Relaxed structures: Pbcn Mo2C(101) on P42/mnm TiO2(100)

2 cells of Mo2C(101) on 6 of TiO2(100), with [010] along [001]; the film is strained by −2.1% and −2.2% in the plane and +2.1% along its normal. The learned potential PET-MAD placed the film on the substrate, for up to three pairs of terminations. DFT then relaxed up to 6 Å on each side of the interface, with the rest of the substrate held and the rest of the film rigid, and the same atoms of each slab alone.

The interface (28 C, 56 Mo, 96 O and 48 Ti atoms), relaxed in r2SCAN+rVV10:
228
Lattice="5.9148 0 0 0 13.7624 0 0 0 44.8" pbc="T T F"
O 2.956 1.715 6.944
O 5.913 1.715 6.944
O 2.956 6.302 6.944
O 5.913 6.302 6.944
O 2.956 10.89 6.944
O 5.913 10.89 6.944
Ti 1.475 2.211 7.919
Ti 4.433 2.211 7.919
Ti 1.475 6.798 7.919
Ti 4.433 6.798 7.919
Ti 1.475 11.386 7.919
Ti 4.433 11.386 7.919
O 0.003 3.413 8.701
O 2.96 3.413 8.701
O 0.003 8 8.701
O 2.96 8 8.701
O 0.003 12.588 8.701
O 2.96 12.588 8.701
O 1.48 1.005 9.287
O 4.437 1.005 9.287
O 1.48 5.592 9.287
O 4.437 5.592 9.287
O 1.48 10.18 9.287
O 4.437 10.18 9.287
Ti 2.948 4.555 10.161
Ti 5.905 4.555 10.161
Ti 2.948 9.142 10.161
Ti 5.905 9.142 10.161
Ti 2.948 13.73 10.161
Ti 5.905 13.73 10.161
O 1.478 3.74 11.055
O 4.436 3.74 11.055
O 1.478 8.327 11.055
O 4.436 8.327 11.055
O 1.478 12.915 11.055
O 4.436 12.915 11.055
O 0.001 1.45 11.569
O 2.958 1.45 11.569
O 0.001 6.037 11.569
O 2.958 6.037 11.569
O 0.001 10.625 11.569
O 2.958 10.625 11.569
Ti 1.479 2.294 12.474
Ti 4.436 2.294 12.474
Ti 1.479 6.881 12.474
Ti 4.436 6.881 12.474
Ti 1.479 11.469 12.474
Ti 4.436 11.469 12.474
O 0 3.192 13.372
O 2.957 3.192 13.372
O 0 7.779 13.372
O 2.957 7.779 13.372
O 0 12.367 13.372
O 2.957 12.367 13.372
O 1.479 0.898 13.87
O 4.436 0.898 13.87
O 1.479 5.485 13.87
O 4.436 5.485 13.87
O 1.479 10.073 13.87
O 4.436 10.073 13.87
Ti 0 0 14.768
Ti 2.957 0 14.768
Ti 0 4.588 14.768
Ti 2.957 4.588 14.768
Ti 0 9.175 14.768
Ti 2.957 9.175 14.768
O 1.479 3.689 15.666
O 4.436 3.689 15.666
O 1.479 8.277 15.666
O 4.436 8.277 15.666
O 1.479 12.864 15.666
O 4.436 12.864 15.666
O 0 1.396 16.163
O 2.957 1.396 16.163
O 0 5.983 16.163
O 2.957 5.983 16.163
O 0 10.571 16.163
O 2.957 10.571 16.163
Ti 1.479 2.294 17.061
Ti 4.436 2.294 17.061
Ti 1.479 6.881 17.061
Ti 4.436 6.881 17.061
Ti 1.479 11.469 17.061
Ti 4.436 11.469 17.061
O 0 3.192 17.959
O 2.957 3.192 17.959
O 0 7.779 17.959
O 2.957 7.779 17.959
O 0 12.367 17.959
O 2.957 12.367 17.959
O 1.479 0.898 18.457
O 4.436 0.898 18.457
O 1.479 5.485 18.457
O 4.436 5.485 18.457
O 1.479 10.073 18.457
O 4.436 10.073 18.457
Ti 0 0 19.355
Ti 2.957 0 19.355
Ti 0 4.588 19.355
Ti 2.957 4.588 19.355
Ti 0 9.175 19.355
Ti 2.957 9.175 19.355
O 1.472 8.289 20.239
O 4.444 8.293 20.249
O 1.471 12.861 20.22
O 4.442 12.86 20.215
O 1.488 3.691 20.305
O 4.428 3.681 20.306
O 2.968 6.025 20.745
O 5.904 5.995 20.779
O 2.95 10.539 20.774
O 0.006 10.553 20.765
O 0 1.369 20.86
O 2.96 1.352 20.872
Ti 1.483 6.906 21.577
Ti 4.427 6.919 21.592
Ti 1.45 11.501 21.63
Ti 4.454 11.471 21.632
Ti 1.484 2.244 21.728
Ti 4.429 2.265 21.707
O 2.956 12.493 22.372
O 2.961 7.908 22.533
O 5.914 12.416 22.501
O 5.913 3.269 22.59
O 5.913 7.896 22.552
O 2.968 3.214 22.686
O 1.519 5.71 23.031
O 4.403 5.74 23.109
O 4.433 10.197 23.108
O 1.483 10.219 23.166
O 1.433 0.989 23.287
O 4.483 0.989 23.323
Ti 0.002 4.681 23.715
Ti 2.953 13.695 23.784
Ti 2.964 4.643 23.918
Ti 0.019 9.133 23.872
Ti 2.955 9.147 23.855
Ti 5.895 13.567 24.19
O 4.312 12.525 24.59
O 1.581 12.553 24.607
O 1.406 4.213 24.858
O 1.484 8.433 24.885
O 4.533 4.118 24.951
O 4.425 8.696 25.049
C 0.036 0.067 26.427
C 5.899 6.672 26.543
Mo 1.508 12.265 26.547
Mo 4.437 5.282 26.604
Mo 4.275 12.577 26.573
Mo 1.55 5.265 26.671
C 1.408 10.314 26.803
C 1.506 3.307 26.972
Mo 1.391 8.253 27.003
Mo 4.436 8.16 27.08
Mo 1.438 1.38 27.206
Mo 4.529 1.353 27.31
Mo 5.787 10.281 28.201
Mo 2.873 10.439 28.247
Mo 5.847 3.498 28.307
Mo 2.894 3.529 28.441
C 2.897 8.389 28.454
C 4.433 11.814 28.529
C 2.923 1.484 28.625
C 4.429 4.995 28.614
Mo 5.908 13.277 28.709
Mo 2.88 6.364 28.76
Mo 5.88 6.464 28.769
Mo 2.885 13.197 28.86
Mo 4.373 8.492 30.03
Mo 1.485 8.553 30.045
Mo 1.454 1.63 30.109
Mo 4.433 1.603 30.06
C 5.872 3.071 30.347
C 1.452 6.505 30.303
C 5.852 9.936 30.279
C 1.417 13.346 30.319
Mo 1.484 4.463 30.618
Mo 1.487 11.306 30.599
Mo 4.424 11.412 30.604
Mo 4.435 4.54 30.658
Mo 5.865 6.606 31.811
Mo 2.893 6.67 31.835
Mo 5.865 13.488 31.811
Mo 2.893 13.552 31.835
C 4.424 1.187 32.108
C 2.91 4.63 32.107
C 4.424 8.068 32.108
C 2.91 11.511 32.107
Mo 2.893 2.587 32.371
Mo 5.867 2.644 32.397
Mo 2.893 9.468 32.371
Mo 5.867 9.526 32.397
Mo 4.407 4.74 33.591
Mo 1.479 4.819 33.611
Mo 4.407 11.621 33.591
Mo 1.479 11.7 33.611
C 1.436 2.772 33.869
C 5.856 6.191 33.906
C 1.436 9.653 33.869
C 5.856 13.072 33.906
Mo 1.451 0.73 34.138
Mo 1.451 7.611 34.138
Mo 4.403 0.755 34.164
Mo 4.403 7.637 34.164
Mo 2.863 2.948 35.408
Mo 5.885 2.855 35.396
Mo 5.885 9.736 35.396
Mo 2.863 9.829 35.408
C 2.893 0.904 35.649
C 2.893 7.785 35.649
C 4.42 4.34 35.66
C 4.42 11.222 35.66
Mo 2.889 5.752 35.883
Mo 2.889 12.633 35.883
Mo 5.856 5.814 35.993
Mo 5.856 12.696 35.993
Mo 4.514 1.127 36.943
Mo 4.514 8.009 36.943
Mo 1.357 0.978 37.064
Mo 1.357 7.859 37.064
Mo 1.554 3.884 37.533
C 1.494 5.872 37.485
Mo 1.554 10.766 37.533
C 1.494 12.754 37.485
Mo 4.399 3.769 37.573
Mo 4.399 10.651 37.573
C 0.034 2.451 37.747
C 0.034 9.333 37.747

The strained slab of Pbcn Mo2C(101) alone (28 C and 56 Mo atoms), relaxed in r2SCAN+rVV10:
84
Lattice="5.9148 0 0 0 13.7624 0 0 0 25.6" pbc="T T F"
C 0.076 0.02 7.107
C 0.076 6.901 7.107
Mo 4.395 5.646 7.342
Mo 4.395 12.528 7.342
C 1.518 3.44 7.416
Mo 1.538 5.437 7.436
C 1.518 10.322 7.416
Mo 1.538 12.318 7.436
Mo 1.418 1.485 7.82
Mo 1.418 8.366 7.82
Mo 4.598 1.365 8.012
Mo 4.598 8.246 8.012
Mo 5.865 3.556 8.924
Mo 5.865 10.437 8.924
Mo 2.92 3.6 9.014
Mo 2.92 10.482 9.014
C 2.928 1.568 9.248
C 4.444 5.027 9.242
C 2.928 8.449 9.248
C 4.444 11.908 9.242
Mo 2.886 6.405 9.501
Mo 0 6.494 9.474
Mo 2.886 13.287 9.501
Mo 0 13.375 9.474
Mo 4.431 1.706 10.746
Mo 4.431 8.588 10.746
Mo 1.488 1.723 10.763
Mo 1.488 8.604 10.763
C 5.895 3.146 10.993
C 1.461 6.558 11.028
C 5.895 10.027 10.993
C 1.461 13.439 11.028
Mo 1.518 4.512 11.308
Mo 4.444 4.601 11.319
Mo 1.518 11.393 11.308
Mo 4.444 11.482 11.319
Mo 2.918 6.749 12.532
Mo 5.89 6.684 12.508
Mo 2.918 13.63 12.532
Mo 5.89 13.566 12.508
C 4.449 1.265 12.805
C 2.935 4.708 12.804
C 4.449 8.146 12.805
C 2.935 11.589 12.804
Mo 2.919 2.665 13.068
Mo 5.892 2.723 13.094
Mo 2.919 9.546 13.068
Mo 5.892 9.604 13.094
Mo 4.432 4.818 14.288
Mo 1.505 4.897 14.308
Mo 4.432 11.699 14.288
Mo 1.505 11.778 14.308
C 1.462 2.85 14.566
C 5.881 6.269 14.603
C 1.462 9.731 14.566
C 5.881 13.15 14.603
Mo 1.476 0.808 14.835
Mo 1.476 7.689 14.835
Mo 4.428 0.834 14.861
Mo 4.428 7.715 14.861
Mo 5.91 2.933 16.094
Mo 2.888 3.026 16.105
Mo 5.91 9.814 16.094
Mo 2.888 9.908 16.105
C 2.918 0.982 16.346
C 2.918 7.863 16.346
C 4.446 4.419 16.357
C 4.446 11.3 16.357
Mo 2.914 5.83 16.58
Mo 2.914 12.711 16.58
Mo 5.881 5.892 16.69
Mo 5.881 12.774 16.69
Mo 4.539 1.206 17.64
Mo 4.539 8.087 17.64
Mo 1.382 1.056 17.761
Mo 1.382 7.937 17.761
Mo 1.579 3.963 18.23
C 1.52 5.95 18.182
Mo 1.579 10.844 18.23
C 1.52 12.832 18.182
Mo 4.424 3.848 18.27
Mo 4.424 10.729 18.27
C 0.059 2.529 18.444
C 0.059 9.411 18.444

The interface (28 C, 56 Mo, 96 O and 48 Ti atoms), relaxed in r2SCAN+rVV10:
228
Lattice="5.9148 0 0 0 13.7624 0 0 0 44.8" pbc="T T F"
O 2.956 1.715 6.954
O 5.913 1.715 6.954
O 2.956 6.302 6.954
O 5.913 6.302 6.954
O 2.956 10.89 6.954
O 5.913 10.89 6.954
Ti 1.475 2.211 7.929
Ti 4.433 2.211 7.929
Ti 1.475 6.798 7.929
Ti 4.433 6.798 7.929
Ti 1.475 11.386 7.929
Ti 4.433 11.386 7.929
O 0.003 3.413 8.711
O 2.96 3.413 8.711
O 0.003 8 8.711
O 2.96 8 8.711
O 0.003 12.588 8.711
O 2.96 12.588 8.711
O 1.48 1.005 9.297
O 4.437 1.005 9.297
O 1.48 5.592 9.297
O 4.437 5.592 9.297
O 1.48 10.18 9.297
O 4.437 10.18 9.297
Ti 2.948 4.555 10.171
Ti 5.905 4.555 10.171
Ti 2.948 9.142 10.171
Ti 5.905 9.142 10.171
Ti 2.948 13.73 10.171
Ti 5.905 13.73 10.171
O 1.478 3.74 11.066
O 4.436 3.74 11.066
O 1.478 8.327 11.066
O 4.436 8.327 11.066
O 1.478 12.915 11.066
O 4.436 12.915 11.066
O 0.001 1.45 11.58
O 2.958 1.45 11.58
O 0.001 6.037 11.58
O 2.958 6.037 11.58
O 0.001 10.625 11.58
O 2.958 10.625 11.58
Ti 1.479 2.294 12.484
Ti 4.436 2.294 12.484
Ti 1.479 6.881 12.484
Ti 4.436 6.881 12.484
Ti 1.479 11.469 12.484
Ti 4.436 11.469 12.484
O 0 3.192 13.382
O 2.957 3.192 13.382
O 0 7.779 13.382
O 2.957 7.779 13.382
O 0 12.367 13.382
O 2.957 12.367 13.382
O 1.479 0.898 13.88
O 4.436 0.898 13.88
O 1.479 5.485 13.88
O 4.436 5.485 13.88
O 1.479 10.073 13.88
O 4.436 10.073 13.88
Ti 0 0 14.778
Ti 2.957 0 14.778
Ti 0 4.588 14.778
Ti 2.957 4.588 14.778
Ti 0 9.175 14.778
Ti 2.957 9.175 14.778
O 1.479 3.689 15.676
O 4.436 3.689 15.676
O 1.479 8.277 15.676
O 4.436 8.277 15.676
O 1.479 12.864 15.676
O 4.436 12.864 15.676
O 0 1.396 16.174
O 2.957 1.396 16.174
O 0 5.983 16.174
O 2.957 5.983 16.174
O 0 10.571 16.174
O 2.957 10.571 16.174
Ti 1.479 2.294 17.072
Ti 4.436 2.294 17.072
Ti 1.479 6.881 17.072
Ti 4.436 6.881 17.072
Ti 1.479 11.469 17.072
Ti 4.436 11.469 17.072
O 0 3.192 17.97
O 2.957 3.192 17.97
O 0 7.779 17.97
O 2.957 7.779 17.97
O 0 12.367 17.97
O 2.957 12.367 17.97
O 1.479 0.898 18.468
O 4.436 0.898 18.468
O 1.479 5.485 18.468
O 4.436 5.485 18.468
O 1.479 10.073 18.468
O 4.436 10.073 18.468
Ti 0 0 19.366
Ti 2.957 0 19.366
Ti 0 4.588 19.366
Ti 2.957 4.588 19.366
Ti 0 9.175 19.366
Ti 2.957 9.175 19.366
O 1.491 3.698 20.285
O 4.428 3.692 20.277
O 1.48 8.254 20.254
O 4.427 8.256 20.256
O 1.471 12.871 20.276
O 4.447 12.869 20.277
O 0.014 1.406 20.822
O 2.961 1.396 20.828
O 5.9 5.907 20.829
O 2.952 5.96 20.785
O 2.954 10.586 20.779
O 0.004 10.499 20.89
Ti 1.466 6.863 21.596
Ti 4.419 6.871 21.616
Ti 1.49 11.509 21.637
Ti 1.488 2.297 21.665
Ti 4.439 2.303 21.666
Ti 4.403 11.509 21.688
O 2.941 7.844 22.536
O 5.894 7.793 22.457
O 0.003 3.35 22.559
O 0.006 12.403 22.609
O 2.965 12.479 22.556
O 2.973 3.295 22.683
O 1.478 1.119 23.197
O 4.517 1.119 23.182
O 1.549 5.668 23.194
O 4.365 5.678 23.237
O 1.585 10.219 23.157
O 4.301 10.191 23.168
Ti 0.002 9.321 23.503
Ti 0.014 4.712 23.731
Ti 3.023 0.06 23.912
Ti 2.954 4.533 24.039
Ti 2.878 8.946 23.974
Ti 0.058 13.73 23.975
O 1.268 8.28 24.739
O 4.441 8.282 24.885
O 1.586 13.045 24.892
O 4.441 13.008 24.876
O 1.349 3.971 24.986
O 4.559 3.969 25.055
Mo 5.777 2.502 25.87
Mo 5.65 9.406 26.089
Mo 1.643 0.261 26.714
Mo 4.54 0.371 26.65
C 0.029 5.897 26.726
Mo 4.355 7.234 26.692
Mo 1.53 7.338 26.701
C 1.582 2.296 26.946
C 1.583 9.375 26.998
C 0.054 12.73 27.032
Mo 1.551 4.417 27.156
Mo 4.518 4.394 27.204
Mo 4.577 11.289 27.392
Mo 1.49 11.298 27.488
Mo 2.959 2.171 28.444
Mo 0.025 2.233 28.457
Mo 2.984 9.049 28.456
Mo 0.079 9.03 28.582
C 3.017 4.238 28.652
C 4.498 7.594 28.75
C 4.478 0.808 28.76
C 3.038 11.114 28.813
Mo 0.061 6.141 28.908
Mo 2.921 6.277 28.973
Mo 0.03 13.131 29.103
Mo 2.955 13.201 29.051
Mo 1.595 4.058 30.232
Mo 4.491 4.131 30.214
Mo 4.505 10.993 30.242
Mo 1.568 10.947 30.298
C 0.039 2.697 30.537
C 1.524 6.096 30.509
C 0.035 9.534 30.591
C 1.538 13.004 30.552
Mo 4.509 1.234 30.83
Mo 1.58 1.304 30.799
Mo 1.579 8.136 30.814
Mo 4.5 8.057 30.823
Mo 2.99 5.925 32.047
Mo 0.047 5.989 32.023
Mo 2.99 12.806 32.047
Mo 0.047 12.87 32.023
C 3.007 1.084 32.319
C 4.52 4.527 32.32
C 3.007 7.965 32.319
C 4.52 11.409 32.32
Mo 0.048 3.07 32.609
Mo 2.99 3.127 32.583
Mo 0.048 9.951 32.609
Mo 2.99 10.008 32.583
Mo 1.595 0.896 33.833
Mo 4.513 0.979 33.789
Mo 1.595 7.777 33.833
Mo 4.513 7.86 33.789
C 1.529 2.937 34.112
C 0.041 6.406 34.106
C 1.529 9.818 34.112
C 0.041 13.287 34.106
Mo 1.54 4.976 34.342
Mo 1.54 11.857 34.342
Mo 4.489 4.962 34.369
Mo 4.489 11.843 34.369
Mo 2.975 2.753 35.639
Mo 2.975 9.634 35.639
Mo 0.028 2.787 35.651
Mo 0.028 9.668 35.651
C 3.011 4.819 35.851
C 3.011 11.7 35.851
C 4.484 1.365 35.967
Mo 2.995 6.872 36.028
C 4.484 8.246 35.967
Mo 2.995 13.754 36.028
Mo 0.009 6.802 36.154
Mo 0.009 13.683 36.154
Mo 4.675 4.579 37.122
Mo 4.675 11.46 37.122
Mo 1.529 4.8 37.258
Mo 1.529 11.682 37.258
C 1.613 6.801 37.607
C 1.613 13.683 37.607
Mo 1.61 1.929 37.686
Mo 1.61 8.81 37.686
C 0.144 3.268 37.804
C 0.144 10.149 37.804

The strained slab of Pbcn Mo2C(101) alone (28 C and 56 Mo atoms), relaxed in r2SCAN+rVV10:
84
Lattice="5.9148 0 0 0 13.7624 0 0 0 25.6" pbc="T T F"
Mo 5.597 2.509 6.878
Mo 5.595 9.39 6.879
C 0.098 5.843 7.552
C 0.098 12.724 7.551
Mo 4.54 0.358 7.687
C 1.55 2.43 7.704
Mo 4.538 7.238 7.687
C 1.548 9.311 7.703
Mo 1.635 0.335 7.769
Mo 1.635 7.216 7.769
Mo 1.465 4.429 8.303
Mo 4.69 4.398 8.335
Mo 1.464 11.311 8.304
Mo 4.69 11.28 8.335
Mo 2.964 2.22 9.317
Mo 2.964 9.102 9.316
Mo 0.062 2.228 9.391
Mo 0.062 9.109 9.391
C 4.485 0.798 9.685
C 3.047 4.263 9.651
C 4.485 7.68 9.685
C 3.046 11.145 9.651
Mo 2.941 6.333 9.905
Mo 2.941 13.214 9.905
Mo 0.047 6.229 9.959
Mo 0.047 13.11 9.959
Mo 4.506 4.143 11.148
Mo 4.505 11.025 11.148
Mo 1.581 4.098 11.158
Mo 1.581 10.979 11.158
C 1.544 6.143 11.448
C 1.544 13.024 11.448
C 0.056 2.706 11.467
C 0.056 9.588 11.467
Mo 1.592 1.315 11.721
Mo 4.515 1.253 11.743
Mo 4.515 8.134 11.743
Mo 1.592 8.196 11.721
Mo 0.058 6.025 12.937
Mo 0.058 12.906 12.937
Mo 3.001 5.961 12.96
Mo 3.001 12.842 12.96
C 3.018 1.12 13.232
C 4.532 4.564 13.234
C 3.018 8.001 13.232
C 4.532 11.445 13.234
Mo 0.06 3.106 13.522
Mo 3.001 3.163 13.496
Mo 0.06 9.987 13.522
Mo 3.001 10.044 13.496
Mo 1.606 0.932 14.747
Mo 4.524 1.015 14.703
Mo 1.606 7.813 14.747
Mo 4.524 7.897 14.703
C 1.54 2.973 15.025
C 0.052 6.442 15.019
C 1.54 9.854 15.025
C 0.052 13.323 15.019
Mo 1.552 5.012 15.255
Mo 4.501 4.998 15.282
Mo 1.552 11.893 15.255
Mo 4.501 11.879 15.282
Mo 0.039 2.823 16.564
Mo 2.986 2.789 16.553
Mo 0.039 9.704 16.564
Mo 2.986 9.67 16.553
C 3.022 4.855 16.764
C 3.022 11.736 16.764
Mo 3.006 0.027 16.942
C 4.496 1.401 16.88
Mo 3.006 6.909 16.942
C 4.496 8.282 16.88
Mo 0.021 6.838 17.067
Mo 0.021 13.719 17.067
Mo 4.686 4.615 18.035
Mo 4.686 11.496 18.035
Mo 1.54 4.837 18.171
Mo 1.54 11.718 18.171
C 1.625 6.838 18.52
C 1.625 13.719 18.52
Mo 1.621 1.965 18.599
Mo 1.621 8.847 18.599
C 0.155 3.304 18.718
C 0.155 10.185 18.718

The interface (28 C, 56 Mo, 96 O and 48 Ti atoms), relaxed in r2SCAN+rVV10:
228
Lattice="5.9148 0 0 0 13.7624 0 0 0 44.8" pbc="T T F"
O 2.956 1.715 6.728
O 5.913 1.715 6.728
O 2.956 6.302 6.728
O 5.913 6.302 6.728
O 2.956 10.89 6.728
O 5.913 10.89 6.728
Ti 1.475 2.211 7.703
Ti 4.433 2.211 7.703
Ti 1.475 6.798 7.703
Ti 4.433 6.798 7.703
Ti 1.475 11.386 7.703
Ti 4.433 11.386 7.703
O 0.003 3.413 8.485
O 2.96 3.413 8.485
O 0.003 8 8.485
O 2.96 8 8.485
O 0.003 12.588 8.485
O 2.96 12.588 8.485
O 1.48 1.005 9.071
O 4.437 1.005 9.071
O 1.48 5.592 9.071
O 4.437 5.592 9.071
O 1.48 10.18 9.071
O 4.437 10.18 9.071
Ti 2.948 4.555 9.944
Ti 5.905 4.555 9.944
Ti 2.948 9.142 9.944
Ti 5.905 9.142 9.944
Ti 2.948 13.73 9.944
Ti 5.905 13.73 9.944
O 1.478 3.74 10.839
O 4.436 3.74 10.839
O 1.478 8.327 10.839
O 4.436 8.327 10.839
O 1.478 12.915 10.839
O 4.436 12.915 10.839
O 0.001 1.45 11.353
O 2.958 1.45 11.353
O 0.001 6.037 11.353
O 2.958 6.037 11.353
O 0.001 10.625 11.353
O 2.958 10.625 11.353
Ti 1.479 2.294 12.258
Ti 4.436 2.294 12.258
Ti 1.479 6.881 12.258
Ti 4.436 6.881 12.258
Ti 1.479 11.469 12.258
Ti 4.436 11.469 12.258
O 0 3.192 13.156
O 2.957 3.192 13.156
O 0 7.779 13.156
O 2.957 7.779 13.156
O 0 12.367 13.156
O 2.957 12.367 13.156
O 1.479 0.898 13.654
O 4.436 0.898 13.654
O 1.479 5.485 13.654
O 4.436 5.485 13.654
O 1.479 10.073 13.654
O 4.436 10.073 13.654
Ti 0 0 14.552
Ti 2.957 0 14.552
Ti 0 4.588 14.552
Ti 2.957 4.588 14.552
Ti 0 9.175 14.552
Ti 2.957 9.175 14.552
O 1.479 3.689 15.45
O 4.436 3.689 15.45
O 1.479 8.277 15.45
O 4.436 8.277 15.45
O 1.479 12.864 15.45
O 4.436 12.864 15.45
O 0 1.396 15.947
O 2.957 1.396 15.947
O 0 5.983 15.947
O 2.957 5.983 15.947
O 0 10.571 15.947
O 2.957 10.571 15.947
Ti 1.479 2.294 16.845
Ti 4.436 2.294 16.845
Ti 1.479 6.881 16.845
Ti 4.436 6.881 16.845
Ti 1.479 11.469 16.845
Ti 4.436 11.469 16.845
O 0 3.192 17.743
O 2.957 3.192 17.743
O 0 7.779 17.743
O 2.957 7.779 17.743
O 0 12.367 17.743
O 2.957 12.367 17.743
O 1.479 0.898 18.241
O 4.436 0.898 18.241
O 1.479 5.485 18.241
O 4.436 5.485 18.241
O 1.479 10.073 18.241
O 4.436 10.073 18.241
Ti 0 0 19.139
Ti 2.957 0 19.139
Ti 0 4.588 19.139
Ti 2.957 4.588 19.139
Ti 0 9.175 19.139
Ti 2.957 9.175 19.139
O 1.488 8.281 19.993
O 4.425 8.287 20
O 1.487 12.883 20.024
O 4.424 12.875 20.023
O 1.469 3.666 20.091
O 4.448 3.689 20.1
O 0 6.011 20.51
O 2.954 5.973 20.555
O 5.9 10.544 20.568
O 2.956 10.582 20.556
O 2.968 1.384 20.697
O 5.909 1.353 20.723
Ti 1.474 6.901 21.341
Ti 4.441 6.898 21.36
Ti 1.425 11.437 21.368
Ti 1.472 2.315 21.484
Ti 4.334 11.514 21.497
Ti 4.436 2.281 21.572
O 0.023 7.941 22.188
O 2.931 7.912 22.23
O 5.885 12.488 22.178
O 2.937 3.325 22.394
O 2.979 12.441 22.395
O 0.032 3.263 22.513
O 4.484 5.744 22.838
O 1.49 10.234 22.835
O 1.416 5.765 22.887
O 4.449 10.277 23.014
O 1.539 0.995 23.186
O 4.403 1.112 23.223
Ti 2.937 4.745 23.518
Ti 5.908 13.72 23.514
Ti 0.032 9.114 23.567
Ti 2.933 9.1 23.617
Ti 0.019 4.668 23.781
Ti 2.819 13.552 24.046
O 4.467 8.153 24.367
O 1.208 12.551 24.537
O 1.471 8.597 24.622
O 4.336 4.213 24.653
O 4.595 12.939 24.728
O 1.599 4.196 24.78
Mo 4.541 0.985 26.037
C 2.837 0.002 26.273
C 2.966 6.402 26.252
Mo 4.283 8.044 26.346
C 4.339 10.079 26.317
Mo 1.413 12.39 26.512
C 4.373 2.904 26.584
Mo 4.445 5.005 26.559
Mo 1.488 5.13 26.635
Mo 4.306 12.079 26.644
Mo 2.768 3.1 27.8
Mo 5.774 9.916 27.835
Mo 2.782 9.993 27.77
C 1.395 1.639 28.027
Mo 5.761 2.98 27.984
C 5.843 5.083 28.035
C 1.38 8.531 27.994
C 5.846 11.962 28.004
Mo 5.838 0.233 28.272
Mo 2.828 7.083 28.277
Mo 5.822 7.139 28.279
Mo 2.838 0.213 28.358
Mo 4.366 4.911 29.568
Mo 1.383 4.958 29.554
Mo 1.357 11.842 29.554
Mo 4.388 11.776 29.591
C 4.377 0.061 29.817
C 2.852 3.503 29.831
C 4.355 6.97 29.785
C 2.841 10.389 29.804
Mo 4.385 2.099 30.127
Mo 1.413 8.919 30.127
Mo 4.4 9.004 30.079
Mo 1.436 2.023 30.164
Mo 2.857 6.824 31.308
Mo 5.778 6.76 31.337
Mo 5.799 13.638 31.348
Mo 2.859 13.691 31.322
C 5.812 1.926 31.617
C 1.411 5.369 31.618
C 5.812 8.807 31.617
C 1.411 12.25 31.618
Mo 2.854 3.911 31.906
Mo 5.795 3.969 31.881
Mo 2.854 10.792 31.906
Mo 5.795 10.85 31.881
Mo 4.374 1.746 33.119
Mo 1.4 1.811 33.092
Mo 4.374 8.627 33.119
Mo 1.4 8.692 33.092
C 2.844 0.347 33.376
C 4.336 3.794 33.384
C 2.844 7.229 33.376
C 4.336 10.675 33.384
Mo 1.4 5.786 33.698
Mo 4.375 5.837 33.678
Mo 1.4 12.668 33.698
Mo 4.375 12.718 33.678
Mo 5.74 3.617 34.921
Mo 2.849 3.696 34.889
Mo 5.74 10.498 34.921
Mo 2.849 10.577 34.889
C 1.372 2.228 35.147
C 1.372 9.109 35.147
C 5.839 5.675 35.195
C 5.839 12.556 35.195
Mo 2.894 0.823 35.437
Mo 2.894 7.704 35.437
Mo 5.733 0.837 35.484
Mo 5.733 7.718 35.484
Mo 1.499 5.514 36.584
Mo 4.275 5.506 36.554
Mo 1.499 12.395 36.584
Mo 4.275 12.387 36.554
C 4.414 0.62 37.12
Mo 1.437 2.642 37.136
Mo 4.45 2.698 37.083
C 4.414 7.501 37.12
Mo 1.437 9.523 37.136
Mo 4.45 9.579 37.083
C 2.878 4.063 37.16
C 2.878 10.944 37.16
Mo 2.592 0.512 37.954
Mo 2.592 7.393 37.954

The strained slab of Pbcn Mo2C(101) alone (28 C and 56 Mo atoms), relaxed in r2SCAN+rVV10:
84
Lattice="5.9148 0 0 0 13.7624 0 0 0 25.6" pbc="T T F"
C 2.874 6.537 6.838
C 2.873 13.419 6.838
Mo 4.263 1.085 7.078
C 4.306 3.109 7.076
Mo 4.263 7.966 7.078
C 4.306 9.991 7.076
Mo 4.296 5.091 7.439
Mo 4.296 11.973 7.439
Mo 1.472 5.29 7.565
Mo 1.472 12.172 7.565
Mo 2.741 3.068 8.55
Mo 2.742 9.949 8.55
Mo 5.732 3.012 8.624
Mo 5.732 9.893 8.624
C 1.319 1.631 8.761
C 5.743 5.075 8.843
C 1.319 8.512 8.761
C 5.743 11.956 8.843
Mo 2.786 0.21 8.983
Mo 2.786 7.091 8.983
Mo 5.747 0.255 9.054
Mo 5.747 7.136 9.054
Mo 1.291 4.92 10.331
Mo 4.287 4.917 10.339
Mo 1.291 11.801 10.331
Mo 4.287 11.798 10.339
C 4.273 0.087 10.557
C 2.778 3.491 10.589
C 4.273 6.968 10.557
C 2.778 10.372 10.589
Mo 1.345 2.036 10.901
Mo 4.332 2.117 10.857
Mo 1.345 8.917 10.901
Mo 4.332 8.999 10.857
Mo 2.774 6.827 12.072
Mo 5.7 6.758 12.119
Mo 5.7 13.64 12.119
Mo 2.774 13.709 12.072
C 5.736 1.927 12.381
C 1.335 5.371 12.382
C 5.736 8.809 12.381
C 1.335 12.252 12.382
Mo 5.72 3.97 12.645
Mo 5.72 10.852 12.645
Mo 2.778 3.913 12.67
Mo 2.778 10.794 12.67
Mo 4.298 1.748 13.883
Mo 1.324 1.813 13.856
Mo 4.298 8.629 13.883
Mo 1.324 8.694 13.856
C 2.768 0.349 14.14
C 4.26 3.796 14.148
C 2.768 7.23 14.14
C 4.26 10.677 14.148
Mo 4.299 5.839 14.441
Mo 4.299 12.72 14.441
Mo 1.324 5.788 14.462
Mo 1.324 12.669 14.462
Mo 5.665 3.619 15.684
Mo 2.773 3.698 15.653
Mo 5.665 10.5 15.684
Mo 2.773 10.579 15.653
C 1.296 2.229 15.911
C 1.296 9.111 15.911
C 5.763 5.677 15.959
C 5.763 12.558 15.959
Mo 2.818 0.825 16.201
Mo 5.657 0.839 16.248
Mo 2.818 7.706 16.201
Mo 5.657 7.72 16.248
Mo 1.423 5.516 17.348
Mo 4.199 5.508 17.318
Mo 1.423 12.397 17.348
Mo 4.199 12.389 17.318
Mo 4.374 2.7 17.847
Mo 4.374 9.581 17.847
C 4.338 0.622 17.884
Mo 1.362 2.644 17.899
C 2.802 4.065 17.924
C 4.338 7.503 17.884
Mo 1.362 9.525 17.899
C 2.802 10.946 17.924
Mo 2.517 0.514 18.718
Mo 2.517 7.395 18.718
